Relaxed crystal structures

Cu2ZnAl2 (P-3m1), relaxed in r2SCAN:
{"group": "P-3m1", "cell": {"a": 4.107, "c": 4.918}, "sites": [["Cu", "2d", "1/3", "2/3", 0.1505], ["Zn", "1a", 0, 0, 0], ["Al", "2d", "1/3", "2/3", 0.6478]]}

Pd2ZnAl2 (P-3m1), relaxed in r2SCAN:
{"group": "P-3m1", "cell": {"a": 4.21, "c": 5.166}, "sites": [["Pd", "2d", "1/3", "2/3", 0.1649], ["Zn", "1a", 0, 0, 0], ["Al", "2d", "1/3", "2/3", 0.6511]]}

Mo2Al3 (P-3m1), relaxed in r2SCAN:
{"group": "P-3m1", "cell": {"a": 4.419, "c": 5.27}, "sites": [["Mo", "2d", "1/3", "2/3", 0.0952], ["Al", "1a", 0, 0, 0], ["Al", "2d", "1/3", "2/3", 0.6063]]}

La3Al2 (P-3m1), relaxed in r2SCAN:
{"group": "P-3m1", "cell": {"a": 5.228, "c": 6.576}, "sites": [["Al", "2d", "1/3", "2/3", 0.1488], ["La", "1a", 0, 0, 0], ["La", "2d", "1/3", "2/3", 0.6332]]}

Cu2Al2Si (P-3m1), relaxed in r2SCAN:
{"group": "P-3m1", "cell": {"a": 4.011, "c": 5.181}, "sites": [["Cu", "2d", "1/3", "2/3", 0.165], ["Si", "1a", 0, 0, 0], ["Al", "2d", "1/3", "2/3", 0.6472]]}

Ni2ZnAl2 (P-3m1), relaxed in r2SCAN:
{"group": "P-3m1", "cell": {"a": 4.001, "c": 4.873}, "sites": [["Ni", "2d", "1/3", "2/3", 0.1516], ["Zn", "1a", 0, 0, 0], ["Al", "2d", "1/3", "2/3", 0.6519]]}

Pd2Al2Si (P-3m1), relaxed in r2SCAN:
{"group": "P-3m1", "cell": {"a": 4.144, "c": 5.222}, "sites": [["Pd", "2d", "1/3", "2/3", 0.1635], ["Si", "1a", 0, 0, 0], ["Al", "2d", "1/3", "2/3", 0.6454]]}
